Relaxed structures: ZnN6

In ZnN6, one Zn atom in 4 was replaced by B, Ag or Au. All runs used one cell of 28 atoms, in which the atoms and the lattice relaxed.

B substituting for Zn in ZnN6 (P1), 1 in 4, spin-polarized, relaxed in HSE06:
28
Lattice="-5.3295 -2.5413 0.0055 -2.5703 2.616 -6.5498 3.0545 -5.5746 -6.789" pbc="T T T"
N -2.107 -4.197 -12.584
N -2.474 -4.476 -11.462
N -1.369 -2.051 -10.706
N -2.799 -4.706 -10.407
N -4.773 -2.052 -9.861
N 0.734 -4.551 -9.842
N -1.146 -2.082 -9.592
N 0.53 -4.299 -8.77
N -4.787 -1.831 -8.757
N -0.926 -1.969 -8.439
N 0.34 -4.042 -7.588
N -4.813 -1.577 -7.568
B -0.741 -2.934 -7.237
Zn -5.872 0.133 -7.176
N -2.034 -3.584 -6.768
N -1.934 -4.897 -6.63
N -2.35 2.076 -6.483
Zn -3.846 -2.868 -6.344
N -2.407 0.88 -6.278
N -2.702 -5.69 -6.217
Zn 1.644 -5.002 -6.205
N -0.06 -1.989 -6.174
N -2.452 -0.227 -6.088
N -0.41 -2.096 -5.008
N -4.337 -2.126 -4.552
N -0.677 -2.13 -3.921
N -3.935 -1.941 -3.483
N -3.569 -1.681 -2.415

B substituting for Zn in ZnN6 (P1), 1 in 4, spin-polarized, relaxed in PBEsol (doubtful: it relaxed to a cell whose proportions differ from the given one's by over 8%):
28
Lattice="-5.2518 -2.5011 0.0058 -2.5287 2.5671 -6.4545 3.0071 -5.4796 -6.695" pbc="T T T"
N -2.085 -4.157 -12.378
N -2.471 -4.415 -11.25
N -1.413 -1.994 -10.588
N -2.812 -4.615 -10.176
N 0.736 -4.49 -9.787
N -4.712 -1.986 -9.813
N -1.135 -2.029 -9.471
N 0.54 -4.245 -8.694
N -4.725 -1.791 -8.688
N -0.869 -1.904 -8.319
N 0.355 -4.002 -7.504
N -4.753 -1.557 -7.488
B -0.692 -2.871 -7.127
Zn -5.798 0.121 -7.064
N -1.989 -3.521 -6.654
N -1.9 -4.833 -6.53
N -2.318 1.976 -6.395
Zn -3.768 -2.769 -6.24
N -2.372 0.771 -6.211
N -2.667 -5.641 -6.111
Zn 1.625 -4.944 -6.108
N -0.002 -1.952 -6.053
N -2.411 -0.356 -6.036
N -0.357 -2.048 -4.882
N -4.332 -2.017 -4.505
N -0.621 -2.06 -3.777
N -3.909 -1.856 -3.425
N -3.527 -1.604 -2.347

B substituting for Zn in ZnN6 (P1), 1 in 4, spin-polarized, relaxed in r2SCAN:
28
Lattice="-5.252 -2.5364 0.046 -2.4479 2.5377 -6.3145 3.0475 -5.5339 -6.6498" pbc="T T T"
N -1.926 -4.298 -12.129
N -2.344 -4.52 -11.01
N -1.36 -2.029 -10.438
N -2.714 -4.686 -9.947
N 0.736 -4.515 -9.725
N -1.09 -2.062 -9.325
N 0.579 -4.278 -8.632
N -4.704 -1.855 -8.558
N -0.831 -1.931 -8.176
N 0.441 -4.038 -7.436
N -4.673 -1.649 -7.358
B -0.628 -2.939 -7.009
Zn -5.689 0.036 -6.865
N -1.905 -3.613 -6.542
N -1.766 -4.934 -6.43
N -2.231 1.923 -6.278
Zn 1.675 -5.026 -6.064
Zn -3.699 -2.907 -6.122
N -2.276 0.72 -6.097
N -2.515 -5.768 -6.046
N 0.087 -2.037 -5.927
N -2.31 -0.4 -5.924
N -0.299 -2.091 -4.764
N -4.307 -2.038 -4.428
N -0.59 -2.069 -3.674
N -2.302 -4.558 -3.367
N -3.888 -1.866 -3.352
N -3.507 -1.605 -2.281

Ag substituting for Zn in ZnN6 (P1), 1 in 4, spin-polarized, relaxed in HSE06:
28
Lattice="-5.2472 -3.1576 0.6078 -1.7542 3.0569 -6.3889 3.4394 -6.3214 -7.115" pbc="T T T"
N -1.043 -5.207 -12.327
N -1.384 -5.32 -11.164
N -0.006 -2.484 -11.053
N -1.695 -5.412 -10.087
N 1.52 -5.453 -9.956
N 0.408 -2.415 -9.968
N -3.713 -2.157 -9.277
N 1.19 -5.399 -8.877
N 0.82 -2.26 -8.893
N -3.964 -2.065 -8.184
N 0.818 -5.333 -7.725
Ag 0.058 -3.374 -7.129
N -4.244 -1.945 -7.008
N -1.891 -0.102 -7.015
N -1.834 0.996 -6.787
Zn -5.219 -0.211 -6.509
N -1.765 2.192 -6.54
Zn 1.728 -6.546 -6.372
N -1.806 -5.33 -6.056
N -1.762 -4.118 -6.102
N -1.845 -6.457 -6.012
N 0.492 -1.664 -5.84
Zn -3.543 -3.251 -5.679
N 0.089 -1.751 -4.701
N -3.754 -2.117 -4.05
N -0.285 -1.833 -3.638
N -3.523 -2.196 -2.917
N -3.289 -2.182 -1.784

Ag substituting for Zn in ZnN6 (P1), 1 in 4, spin-polarized, relaxed in PBEsol (doubtful: it relaxed to a cell whose proportions differ from the given one's by over 8%):
28
Lattice="-5.2248 -3.0564 0.5684 -1.7942 2.9812 -6.2857 3.3458 -6.0278 -6.8868" pbc="T T T"
N -1.165 -4.887 -11.984
N -1.477 -4.972 -10.805
N -0.166 -2.169 -10.821
N -1.757 -5.028 -9.7
N 0.266 -2.155 -9.726
N -3.744 -2.047 -9.198
N 1.099 -5.159 -8.74
N 0.695 -2.037 -8.638
N -4.012 -1.969 -8.09
N 0.73 -5.104 -7.581
Ag -0.08 -3.191 -6.958
N -4.31 -1.862 -6.912
N -1.915 -0.199 -6.77
N -1.856 0.922 -6.584
Zn -5.263 -0.15 -6.387
N -1.792 2.132 -6.386
Zn 1.652 -6.189 -6.188
N -1.985 -6.369 -6.087
N -1.938 -5.225 -6.064
N -1.881 -4.007 -6.042
Zn -3.597 -3.115 -5.575
N 0.449 -1.583 -5.604
N 0.1 -1.663 -4.442
N -3.737 -1.943 -4.002
N -0.224 -1.741 -3.344
N -1.931 0.831 -2.954
N -3.49 -2.049 -2.861
N -3.231 -2.045 -1.72

Ag substituting for Zn in ZnN6 (P1), 1 in 4, spin-polarized, relaxed in r2SCAN:
28
Lattice="-5.173 -3.0673 0.664 -1.6327 2.9567 -6.2103 3.4626 -6.1086 -6.9853" pbc="T T T"
N -0.859 -5.02 -11.961
N -1.237 -5.097 -10.805
N 0.055 -2.23 -10.821
N 1.673 -5.202 -9.868
N -1.583 -5.157 -9.726
N 0.479 -2.192 -9.727
N -3.513 -2.1 -9.106
N 1.299 -5.205 -8.79
N 0.896 -2.058 -8.644
N -3.81 -2.035 -8.012
N 0.869 -5.199 -7.656
Ag 0.113 -3.271 -6.96
N -4.141 -1.949 -6.844
N -1.764 -0.238 -6.621
N -1.696 0.881 -6.464
Zn -5.046 -0.225 -6.275
N -1.624 2.093 -6.297
Zn 1.782 -6.289 -6.238
N -1.82 -6.429 -6.06
N -1.759 -5.292 -6.022
N -1.691 -4.079 -5.983
N 0.619 -1.659 -5.577
Zn -3.407 -3.187 -5.49
N 0.224 -1.729 -4.434
N -3.622 -1.954 -3.953
N -0.142 -1.803 -3.355
N -3.395 -2.056 -2.811
N -3.158 -2.052 -1.672
